Relaxed structures from a DFT study of interstitial H near the interface of SiO2 on 4H-SiC(1-100)

They can include metastable forms and reference structures, such as a clean host or a free molecule. Learned potentials proposed many of the starting structures, and made any amorphous part.

A periodic cell (C80H5O69Si112, charge -1), relaxed in r2SCAN:
266
Lattice="12.3112 0 0 0 10.0772 0 -0.1149 0.7693 25.09" pbc="T T T"
Si 7.617 5.168 0.188
Si 4.516 5.275 0.17
C 7.753 7.072 0.212
C 1.478 7.18 0.234
C 4.589 7.188 0.174
H 3.025 10.026 0.172
Si 1.47 5.29 0.312
Si 10.743 5.143 0.356
C 10.736 7.034 0.384
C 6.067 4.576 1.05
Si 6.088 2.692 1.134
Si 3.019 2.783 1.118
C 9.146 4.542 1.132
Si 3.042 7.762 1.133
Si 6.154 7.772 1.058
Si 12.289 2.65 1.157
Si 9.178 2.698 1.225
C 12.294 4.535 1.178
C 3.025 4.676 1.184
Si 9.206 7.76 1.203
Si 12.275 7.76 1.187
C 3.035 9.631 1.197
C 12.229 9.639 1.191
C 6.159 9.656 1.159
C 9.185 9.655 1.179
Si 1.492 0.197 2.041
Si 4.585 0.205 2.02
C 1.522 2.089 2.03
C 4.544 2.104 2.002
Si 7.658 0.192 2.088
Si 10.718 0.188 2.094
C 7.626 2.088 2.066
C 10.737 2.083 2.071
Si 6.105 5.22 2.874
Si 9.176 5.215 2.917
Si 3.039 5.253 2.947
C 3.046 7.141 2.921
C 6.145 7.12 2.856
C 12.283 7.105 2.947
Si 12.279 5.204 2.95
C 9.204 7.112 2.953
Si 1.509 2.711 3.816
Si 4.565 2.714 3.796
Si 7.646 2.71 3.827
Si 10.737 2.708 3.834
C 1.507 4.6 3.842
C 4.58 4.605 3.804
C 7.639 4.598 3.8
C 10.724 4.595 3.817
Si 7.66 7.74 3.814
Si 10.745 7.737 3.84
Si 1.509 7.751 3.829
Si 4.598 7.756 3.783
C 1.496 9.64 3.82
C 4.59 9.645 3.801
C 7.663 9.629 3.845
C 10.732 9.626 3.852
Si 3.044 0.19 4.699
Si 6.119 0.192 4.707
Si 9.199 0.187 4.734
Si 12.276 0.19 4.723
C 3.04 2.086 4.698
C 6.107 2.086 4.689
C 9.195 2.085 4.714
C 12.277 2.088 4.709
Si 1.502 5.233 5.618
Si 4.585 5.234 5.583
Si 7.655 5.233 5.586
Si 10.734 5.232 5.598
C 1.509 7.128 5.609
C 4.595 7.13 5.57
C 7.664 7.125 5.59
C 10.744 7.123 5.61
Si 3.038 2.713 6.473
Si 6.119 2.712 6.46
Si 9.205 2.713 6.492
Si 12.273 2.715 6.486
C 3.049 4.604 6.493
C 6.116 4.6 6.462
C 9.201 4.603 6.48
C 12.265 4.604 6.497
Si 3.057 7.75 6.485
Si 6.129 7.753 6.475
Si 9.204 7.751 6.494
Si 12.278 7.75 6.506
C 3.044 9.639 6.476
C 6.127 9.64 6.477
C 9.209 9.64 6.501
C 12.278 9.639 6.495
C 4.584 2.087 7.327
C 1.494 2.089 7.358
C 7.659 2.089 7.35
C 10.747 2.098 7.394
Si 1.504 10.271 7.378
Si 4.585 10.268 7.357
Si 7.667 10.272 7.372
Si 10.749 10.275 7.399
Si 6.119 5.235 8.235
C 6.141 7.127 8.241
Si 3.052 5.233 8.285
Si 9.208 5.239 8.265
Si 12.261 5.236 8.285
C -0.038 7.129 8.287
C 3.063 7.128 8.269
C 9.209 7.132 8.268
Si 1.486 2.709 9.133
Si 4.59 2.715 9.085
Si 7.662 2.719 9.123
C 1.489 4.599 9.15
C 7.654 4.607 9.093
Si 4.623 7.743 9.15
C 4.595 9.627 9.122
C 7.678 9.645 9.14
Si 10.752 2.725 9.19
C 4.606 4.605 9.166
C 10.727 4.617 9.209
Si 1.514 7.755 9.157
Si 7.672 7.761 9.154
Si 10.731 7.761 9.188
C 1.502 9.641 9.152
C 10.758 9.65 9.173
C 3.051 2.059 9.917
C 6.108 2.081 9.956
C 9.195 2.093 10.016
Si 3.058 10.238 10.016
Si 6.128 10.274 9.998
Si 9.217 10.286 10.049
C -0.014 2.11 10.109
Si -0.02 10.282 10.094
Si 7.649 5.251 10.843
Si 1.484 5.249 10.924
C 1.522 7.14 10.929
C 4.67 7.128 10.935
C 7.679 7.148 10.933
Si 4.648 5.234 10.985
Si 10.724 5.273 11.023
C 10.715 7.166 10.991
Si 3.036 2.711 11.621
Si 6.069 2.689 11.713
C 3.036 4.6 11.745
Si 9.217 2.7 11.793
C 6.209 4.562 11.847
C 9.124 4.577 11.765
Si 3.111 7.713 11.779
Si -0.026 7.782 11.817
C 3.076 9.584 11.796
C 6.141 9.691 11.762
C 9.223 9.712 11.825
Si -0.014 2.768 11.938
C -0.041 4.664 11.928
Si 6.182 7.818 11.852
Si 9.177 7.839 11.87
C -0.01 9.641 11.878
C 4.52 2.104 12.59
C 7.608 2.133 12.622
C 1.617 2.061 12.661
C 10.735 2.105 12.705
Si 1.568 10.23 12.714
Si 4.594 10.29 12.656
Si 7.659 10.344 12.669
Si 10.77 10.302 12.818
O 8.699 4.956 13.137
O 3.283 6.936 13.225
O -0.057 7.109 13.304
Si 7.157 4.463 13.512
Si 2.99 5.347 13.457
O 6.398 7.531 13.482
O 8.964 7.572 13.485
Si 0.078 5.518 13.63
H 10.668 2.478 13.738
O 7.306 2.85 13.876
O 2.14 2.536 13.959
Si 3.783 2.788 14.136
H 4.633 9.834 14.06
O 1.566 5.254 14.197
O 1.754 9.728 14.231
O 7.619 9.751 14.185
O 4.013 4.419 14.322
O 10.846 9.866 14.35
Si 7.69 8.125 14.359
O 11.383 5.052 14.794
O 6.628 5.151 14.832
H 10.689 7.763 15.384
O 4.267 2.103 15.489
O 2.943 7.826 15.712
Si 1.83 9.04 15.704
Si 11.141 9.104 15.856
O 7.735 7.874 15.953
O 0.4 8.461 16.081
O 11.077 3.038 16.413
Si 11.369 4.625 16.363
Si 6.16 5.19 16.375
O 5.154 6.449 16.494
O 11.733 0.515 16.584
O 2.429 10.168 16.727
Si 4.072 7.58 16.843
Si 4.262 2.857 16.925
O 9.844 9.18 16.941
O 5.54 3.82 16.968
O 3.001 3.85 17.086
O 0.497 4.895 17.098
O 10.197 5.406 17.141
O 7.513 5.283 17.186
O 4.738 9.054 17.16
Si 11.772 1.88 17.338
Si 8.487 8.457 17.326
O 0.98 2.386 17.69
Si 3.689 10.187 17.739
Si 1.56 3.885 17.805
O 4.288 1.606 17.958
Si 8.845 5.56 18.005
O 7.56 9.59 18.108
O 3.293 7.149 18.209
O 8.71 7.16 18.347
O 11.075 1.993 18.817
O 8.847 4.392 19.16
O 3.239 9.637 19.205
O 1.845 4.329 19.342
Si 3.33 8.05 19.553
Si 7.916 10.219 19.577
O 9.49 9.822 19.687
O 7.805 1.811 19.827
O 4.777 7.772 20.219
Si 8.547 3.252 20.301
O 11.633 8.137 20.344
Si 11.294 2.114 20.407
O 2.04 7.656 20.422
O 6.955 9.351 20.622
Si 10.632 9.379 20.731
Si 1.201 4.324 20.818
O 0.197 3.062 20.914
O 9.93 2.767 20.989
O 0.396 5.73 21.024
Si 0.581 7.345 21.034
O 11.537 10.698 21.015
Si 6.082 8.054 21.123
O 6.929 6.666 21.247
O 7.815 4.168 21.47
O 2.405 4.13 21.934
O 9.68 8.992 21.976
Si 7.807 5.644 22.164
O 9.242 6.431 22.365
O 0.608 7.884 22.554
O 5.481 8.259 22.608
Si 9.378 7.897 23.078
O 2.922 8.955 23.12
Si 2.718 4.503 23.475
Si 1.384 8.778 23.63
Si 4.454 8.911 23.635
O 7.308 5.471 23.717
O 0.754 10.296 23.681
O 4.957 10.478 23.734
O 4.07 5.417 23.75
O 7.635 0.9 23.859
O 10.483 0.871 23.891
O 1.438 5.417 23.904
O 8.004 8.251 23.92
H 10.687 5.494 24.037
O 10.658 8.123 24.059
Si 11.974 1.035 24.559
Si 6.158 1.111 24.551
Si 9.059 1.205 24.599
O 2.843 3.261 24.561
O 5.944 2.722 24.745
O -0.099 2.654 24.767
O 9.07 2.828 24.814

A periodic cell (C80H5O69Si112, charge -1), relaxed in r2SCAN:
266
Lattice="12.3112 0 0 0 10.0772 0 -0.1149 0.7693 25.09" pbc="T T T"
Si 7.624 5.176 0.187
Si 4.529 5.292 0.18
C 7.76 7.082 0.207
C 1.491 7.194 0.244
C 4.605 7.205 0.159
H 3.034 10.044 0.179
Si 1.481 5.304 0.318
Si 10.751 5.156 0.356
C 10.742 7.048 0.378
Si 6.095 2.706 1.142
Si 3.028 2.797 1.132
C 6.075 4.59 1.057
C 9.153 4.555 1.132
Si 3.055 7.777 1.134
Si 6.161 7.786 1.058
Si 9.184 2.711 1.229
Si 12.295 2.664 1.163
C 12.301 4.55 1.18
C 3.035 4.691 1.191
Si 9.213 7.771 1.202
Si 12.282 7.774 1.188
C 3.042 9.646 1.203
C 6.165 9.67 1.164
C 9.191 9.667 1.183
C 12.234 9.652 1.198
Si 1.497 0.21 2.048
Si 4.591 0.219 2.029
C 1.527 2.103 2.037
C 4.551 2.117 2.011
Si 7.662 0.205 2.094
Si 10.722 0.201 2.101
C 7.632 2.102 2.069
C 10.742 2.096 2.075
Si 6.107 5.234 2.88
Si 9.178 5.229 2.92
C 6.144 7.134 2.857
C 12.283 7.119 2.947
C 3.05 7.156 2.923
Si 12.281 5.218 2.954
Si 3.042 5.268 2.954
C 9.205 7.125 2.953
Si 1.509 2.725 3.823
Si 4.567 2.728 3.805
Si 7.647 2.724 3.831
Si 10.738 2.721 3.839
C 1.508 4.614 3.846
C 4.582 4.619 3.81
C 7.641 4.612 3.803
C 10.725 4.609 3.82
Si 10.745 7.75 3.844
Si 1.509 7.765 3.832
Si 4.597 7.771 3.791
Si 7.659 7.754 3.815
C 7.663 9.642 3.85
C 1.496 9.653 3.827
C 4.59 9.659 3.81
C 10.732 9.639 3.858
Si 3.042 0.203 4.71
Si 6.118 0.206 4.716
Si 9.198 0.201 4.74
Si 12.276 0.203 4.732
C 3.039 2.1 4.704
C 6.109 2.1 4.693
C 9.195 2.098 4.717
C 12.277 2.101 4.714
Si 1.499 5.246 5.624
Si 4.581 5.247 5.59
Si 7.651 5.247 5.589
Si 10.73 5.245 5.603
C 1.504 7.141 5.612
C 4.588 7.145 5.578
C 7.659 7.139 5.588
C 10.741 7.136 5.615
Si 3.034 2.727 6.479
Si 6.116 2.726 6.464
Si 9.199 2.727 6.494
Si 12.268 2.728 6.491
C 3.044 4.618 6.499
C 6.113 4.613 6.465
C 9.195 4.616 6.482
C 12.261 4.618 6.502
Si 3.046 7.763 6.496
Si 6.125 7.767 6.478
Si 9.198 7.765 6.494
Si 12.275 7.763 6.516
C 3.036 9.652 6.488
C 6.12 9.655 6.487
C 9.204 9.653 6.507
C 12.273 9.651 6.506
C 4.581 2.101 7.328
C 1.487 2.101 7.362
C 7.654 2.103 7.356
C 10.738 2.11 7.394
Si 1.497 10.282 7.396
Si 4.577 10.284 7.369
Si 7.661 10.286 7.381
Si 10.741 10.289 7.407
Si 6.111 5.249 8.238
C 6.133 7.142 8.241
Si 3.043 5.247 8.293
Si 12.253 5.249 8.293
Si 9.197 5.252 8.266
C 3.046 7.142 8.282
C 9.197 7.145 8.263
C 12.268 7.143 8.3
Si 1.475 2.721 9.136
Si 4.583 2.729 9.085
Si 7.651 2.732 9.13
C 7.645 4.62 9.098
Si 4.61 7.761 9.148
C 4.578 9.644 9.135
C 7.667 9.658 9.15
Si 10.737 2.736 9.187
C 1.48 4.614 9.159
C 4.6 4.619 9.167
C 10.714 4.628 9.209
Si 1.503 7.765 9.193
Si 7.663 7.772 9.155
Si 10.717 7.775 9.185
C 1.49 9.651 9.179
C 10.745 9.662 9.181
C 3.044 2.071 9.909
C 6.098 2.095 9.962
C 9.184 2.104 10.023
Si 3.043 10.252 10.049
Si 6.114 10.288 10.008
C -0.035 2.117 10.097
Si -0.038 10.29 10.114
Si 9.205 10.297 10.059
Si 7.635 5.262 10.849
Si 1.478 5.261 10.941
C 4.652 7.155 10.915
C 7.668 7.16 10.933
Si 4.636 5.263 10.986
Si 10.708 5.292 11.02
C 1.505 7.151 10.985
C 10.694 7.184 10.972
Si 3.027 2.746 11.599
Si 6.048 2.702 11.72
C 3.038 4.623 11.743
Si 9.198 2.709 11.8
C 9.111 4.588 11.774
Si 3.108 7.734 11.831
Si 6.157 7.827 11.831
Si 12.248 7.792 11.85
C 3.045 9.607 11.849
C 6.121 9.702 11.772
C 9.207 9.721 11.846
Si -0.039 2.787 11.904
C 6.196 4.576 11.855
C 12.249 4.67 11.916
Si 9.166 7.844 11.871
C -0.034 9.658 11.918
C 1.587 2.137 12.593
C 4.493 2.122 12.589
C 7.589 2.136 12.63
C 10.721 2.116 12.717
Si 4.575 10.31 12.676
Si 7.634 10.346 12.683
Si 1.535 10.316 12.772
Si 10.748 10.319 12.826
O 8.687 4.963 13.149
O 3.486 6.897 13.207
O 12.003 7.068 13.298
Si 7.141 4.468 13.521
Si 3.016 5.371 13.464
O 6.38 7.505 13.452
O 8.964 7.577 13.498
Si 0.045 5.515 13.61
H 10.666 2.525 13.736
O 2.075 2.713 13.861
O 7.297 2.855 13.883
H 1.729 8.109 13.97
Si 3.718 2.813 14.115
O 1.559 5.4 14.141
H 4.637 9.854 14.08
O 7.595 9.728 14.195
Si 7.648 8.096 14.333
O 3.99 4.423 14.362
O 10.778 9.865 14.396
O 1.604 10.246 14.376
O 11.414 4.991 14.811
O 6.622 5.128 14.861
Si 1.805 8.813 15.323
O 4.132 2.043 15.441
O 2.901 7.558 15.761
O 7.653 7.789 15.918
O 0.254 8.45 15.858
Si 11.242 9.352 15.884
Si 11.404 4.6 16.378
Si 6.159 5.042 16.408
O 11.081 3.015 16.47
O 5.152 6.271 16.631
O 9.985 8.606 16.583
O 2.354 9.848 16.606
O 11.529 0.517 16.877
Si 4.232 2.721 16.905
O 5.565 3.621 16.918
Si 4.019 7.391 16.891
O 0.531 4.843 17.117
O 10.222 5.389 17.135
O 3.045 3.793 17.169
O 7.535 5.096 17.211
Si 8.535 8.303 17.217
O 4.695 8.872 17.175
Si 11.764 1.95 17.485
Si 3.567 9.997 17.629
O 1.009 2.337 17.714
Si 1.594 3.846 17.849
O 4.193 1.42 17.861
Si 8.86 5.466 18.002
O 7.812 9.591 17.957
O 3.266 6.978 18.287
O 8.675 7.073 18.309
O 11.107 2.133 18.954
O 3.121 9.527 19.137
O 8.943 4.34 19.19
O 1.8 4.271 19.396
Si 8.039 10.174 19.485
Si 3.319 7.975 19.555
O 9.617 9.777 19.619
O 7.91 1.76 19.78
O 4.801 7.791 20.185
Si 8.586 3.216 20.33
O 11.695 8.122 20.362
O 2.097 7.574 20.522
O 7.037 9.293 20.472
Si 11.311 2.13 20.555
Si 10.69 9.353 20.743
Si 1.208 4.311 20.89
O 9.92 2.738 21.121
O 0.21 3.054 21.087
O 0.39 5.708 21.084
Si 0.617 7.317 21.087
Si 6.111 8.063 21.07
O 11.566 10.685 21.064
O 6.926 6.66 21.247
O 7.805 4.158 21.451
O 9.679 8.975 21.944
O 2.452 4.139 21.956
Si 7.804 5.634 22.16
O 9.239 6.425 22.358
O 5.516 8.35 22.549
O 0.608 7.889 22.592
Si 9.373 7.895 23.068
O 2.935 8.967 23.118
Si 2.747 4.514 23.497
Si 1.403 8.793 23.645
Si 4.476 8.934 23.612
O 7.313 5.467 23.716
O 0.768 10.31 23.692
O 4.957 10.506 23.744
O 4.096 5.428 23.762
O 7.641 0.912 23.864
O 10.492 0.88 23.895
O 1.461 5.428 23.912
O 8 8.253 23.907
H 10.695 5.506 24.037
O 10.648 8.135 24.051
Si 11.982 1.047 24.567
Si 6.164 1.129 24.559
Si 9.067 1.217 24.603
O 2.861 3.27 24.577
O -0.093 2.667 24.771
O 5.953 2.739 24.751
O 9.078 2.84 24.816

A periodic cell (C80H5O69Si112, charge -1), relaxed in r2SCAN:
266
Lattice="12.3112 0 0 0 10.0772 0 -0.1149 0.7693 25.09" pbc="T T T"
Si 7.631 5.172 0.187
Si 4.538 5.283 0.175
C 7.769 7.076 0.202
C 1.497 7.187 0.238
C 4.613 7.196 0.155
H 3.041 10.032 0.171
Si 10.756 5.147 0.348
Si 1.487 5.296 0.314
C 10.749 7.039 0.37
Si 6.104 2.695 1.136
Si 3.035 2.785 1.12
C 9.16 4.544 1.125
C 6.083 4.58 1.051
Si 3.063 7.766 1.132
Si 6.171 7.776 1.056
Si 9.192 2.7 1.224
Si 12.302 2.654 1.158
C -0.004 4.54 1.171
C 3.042 4.679 1.181
Si 9.221 7.762 1.199
Si 12.287 7.763 1.185
C 3.05 9.634 1.194
C 12.241 9.642 1.19
C 6.175 9.659 1.157
C 9.2 9.657 1.175
Si 1.506 0.197 2.042
Si 4.6 0.206 2.021
C 1.536 2.09 2.025
C 4.559 2.105 1.999
Si 7.672 0.192 2.09
Si 10.73 0.189 2.096
C 7.641 2.089 2.064
C 10.75 2.084 2.068
Si 6.118 5.219 2.877
Si 9.187 5.214 2.917
Si 12.289 5.203 2.949
Si 3.053 5.252 2.948
C 3.061 7.14 2.916
C 6.156 7.119 2.851
C 9.214 7.11 2.945
C 12.292 7.104 2.941
Si 1.519 2.707 3.815
Si 4.578 2.711 3.798
Si 7.658 2.707 3.829
Si 10.747 2.704 3.835
C 1.518 4.597 3.837
C 4.592 4.602 3.802
C 7.651 4.595 3.799
C 10.734 4.592 3.813
Si 1.519 7.748 3.826
Si 7.67 7.737 3.815
Si 10.753 7.733 3.84
Si 4.61 7.754 3.786
C 1.505 9.636 3.816
C 4.601 9.642 3.797
C 7.674 9.625 3.842
C 10.741 9.622 3.849
Si 3.054 0.184 4.697
Si 6.129 0.187 4.707
Si 9.209 0.182 4.737
Si 12.284 0.184 4.724
C 3.05 2.081 4.693
C 6.118 2.082 4.686
C 9.205 2.08 4.712
C 12.287 2.082 4.704
Si 1.51 5.225 5.617
Si 4.594 5.227 5.586
Si 7.664 5.226 5.59
Si 10.741 5.225 5.6
C 1.516 7.12 5.602
C 4.605 7.123 5.569
C 7.672 7.118 5.587
C 10.749 7.115 5.607
Si 3.046 2.703 6.471
Si 6.129 2.704 6.462
Si 9.212 2.704 6.494
Si 12.279 2.704 6.484
C 3.057 4.594 6.489
C 6.125 4.592 6.464
C 9.208 4.594 6.48
C 12.273 4.594 6.492
Si -0.027 7.74 6.506
Si 3.063 7.74 6.483
Si 6.14 7.744 6.482
Si 9.209 7.742 6.5
C -0.03 9.628 6.492
C 3.051 9.629 6.468
C 6.133 9.631 6.471
C 9.214 9.63 6.499
C 4.591 2.075 7.322
C 1.501 2.076 7.35
C 7.666 2.079 7.35
C 10.753 2.083 7.389
Si 1.51 10.257 7.372
Si 4.591 10.257 7.353
Si 7.67 10.26 7.372
Si 10.751 10.261 7.404
Si 6.13 5.225 8.241
C 6.152 7.116 8.249
Si 3.058 5.22 8.284
Si 9.213 5.228 8.271
Si 12.264 5.224 8.284
C -0.034 7.116 8.281
C 3.065 7.114 8.262
C 9.212 7.119 8.271
Si 1.487 2.692 9.127
Si 4.596 2.701 9.081
Si 7.67 2.711 9.127
C 1.494 4.582 9.144
C 7.66 4.598 9.102
Si 4.624 7.727 9.143
C 1.505 9.623 9.139
C 4.596 9.612 9.113
C 7.673 9.63 9.131
Si 10.753 2.709 9.187
C 4.612 4.589 9.163
C 10.734 4.597 9.205
Si 1.514 7.736 9.158
Si 7.686 7.744 9.189
Si 10.733 7.74 9.197
C 10.751 9.632 9.179
C 3.054 2.04 9.906
C 6.113 2.069 9.955
C 9.198 2.082 10.011
Si 3.059 10.217 10.004
Si 6.129 10.26 9.992
Si 9.198 10.277 10.049
C -0.013 2.092 10.095
Si -0.018 10.267 10.084
Si 1.484 5.228 10.919
Si 7.665 5.251 10.86
C 1.518 7.115 10.925
C 4.663 7.107 10.924
Si 4.656 5.217 10.982
Si 10.726 5.247 11.022
C 7.712 7.141 10.977
C 10.728 7.127 10.98
Si 3.036 2.689 11.607
Si 6.072 2.676 11.712
C 3.041 4.575 11.739
Si 9.229 2.653 11.806
C 9.134 4.536 11.772
Si 3.103 7.681 11.771
Si -0.045 7.767 11.837
Si 6.176 7.797 11.829
C 0.022 9.63 11.845
C 3.077 9.555 11.784
C 6.122 9.672 11.752
C 9.147 9.736 11.809
Si -0.032 2.713 11.933
C 6.213 4.55 11.858
C -0.037 4.619 11.926
Si 9.282 7.878 12.004
C 1.618 2.032 12.641
C 4.519 2.079 12.578
C 7.597 2.115 12.635
Si 4.587 10.264 12.639
C 10.738 2.014 12.701
Si 1.568 10.212 12.667
Si 7.624 10.332 12.665
Si 10.745 10.12 12.825
H 10.65 8.468 12.982
O 8.717 4.912 13.151
O 3.264 6.905 13.231
O 0.053 7.054 13.318
Si 2.998 5.309 13.449
Si 7.167 4.444 13.519
O 6.257 7.522 13.479
Si 0.116 5.458 13.612
O 8.819 7.505 13.576
H 10.675 2.409 13.725
O 2.134 2.493 13.949
O 7.29 2.833 13.891
H 4.612 9.82 14.049
Si 3.774 2.753 14.111
O 1.586 5.167 14.216
O 1.718 9.69 14.2
O 7.546 9.73 14.189
O 4.028 4.38 14.318
Si 7.533 8.102 14.359
O 10.853 10.088 14.505
O 11.396 5.059 14.798
O 6.669 5.135 14.865
O 4.199 2.058 15.484
Si 1.726 8.997 15.649
O 2.743 7.722 15.756
O 7.534 7.844 15.966
O 0.199 8.553 15.977
Si 11.155 9.462 15.954
Si 11.323 4.641 16.354
Si 6.096 5.158 16.369
O 5.038 6.389 16.437
O 11.032 3.046 16.453
O 9.896 8.667 16.563
O 2.268 10.103 16.726
Si 3.958 7.511 16.818
Si 4.19 2.828 16.904
O 5.478 3.776 16.945
O 11.461 0.546 17.038
O 2.944 3.844 17.096
O 0.427 4.9 17.148
O 10.098 5.404 17.072
O 4.601 9.011 17.077
Si 8.46 8.356 17.229
O 7.386 5.273 17.295
Si 11.686 2.028 17.529
O 0.936 2.397 17.745
Si 3.572 10.146 17.694
Si 1.522 3.907 17.84
O 4.169 1.562 17.926
Si 8.783 5.532 18.008
O 7.756 9.647 17.98
O 3.253 7.089 18.226
O 8.672 7.144 18.331
O 11.026 2.268 18.982
O 8.882 4.383 19.173
O 3.169 9.594 19.17
O 1.794 4.323 19.379
Si 3.336 8.022 19.549
Si 8.018 10.22 19.504
O 9.595 9.821 19.62
O 7.888 1.802 19.792
O 4.822 7.802 20.14
Si 8.553 3.264 20.332
O 11.709 8.192 20.343
O 2.099 7.618 20.483
O 7.021 9.335 20.491
Si 11.27 2.208 20.578
Si 10.68 9.403 20.738
Si 1.205 4.357 20.881
O 11.535 0.675 21.048
O 0.191 3.114 21.086
O 0.39 5.759 21.055
Si 0.617 7.365 21.068
Si 6.112 8.083 21.066
O 9.882 2.811 21.152
O 6.934 6.689 21.232
O 7.759 4.19 21.444
O 2.452 4.17 21.936
O 9.686 8.987 21.938
Si 7.795 5.661 22.159
O 9.24 6.436 22.342
O 5.49 8.341 22.532
O 0.618 7.909 22.577
Si 9.38 7.902 23.062
O 2.939 8.97 23.116
Si 2.751 4.519 23.488
Si 1.409 8.797 23.649
Si 4.476 8.931 23.617
O 7.309 5.484 23.71
O 0.775 10.312 23.684
O 4.969 10.498 23.736
O 4.103 5.428 23.751
O 7.65 0.903 23.855
O 10.499 0.875 23.886
O 1.464 5.43 23.901
O 8.003 8.25 23.898
H 10.699 5.501 24.027
O 10.656 8.132 24.042
Si 11.987 1.042 24.565
Si 6.176 1.12 24.555
Si 9.074 1.209 24.599
O 2.865 3.268 24.558
O 5.965 2.731 24.743
O -0.089 2.661 24.764
O 9.084 2.831 24.81
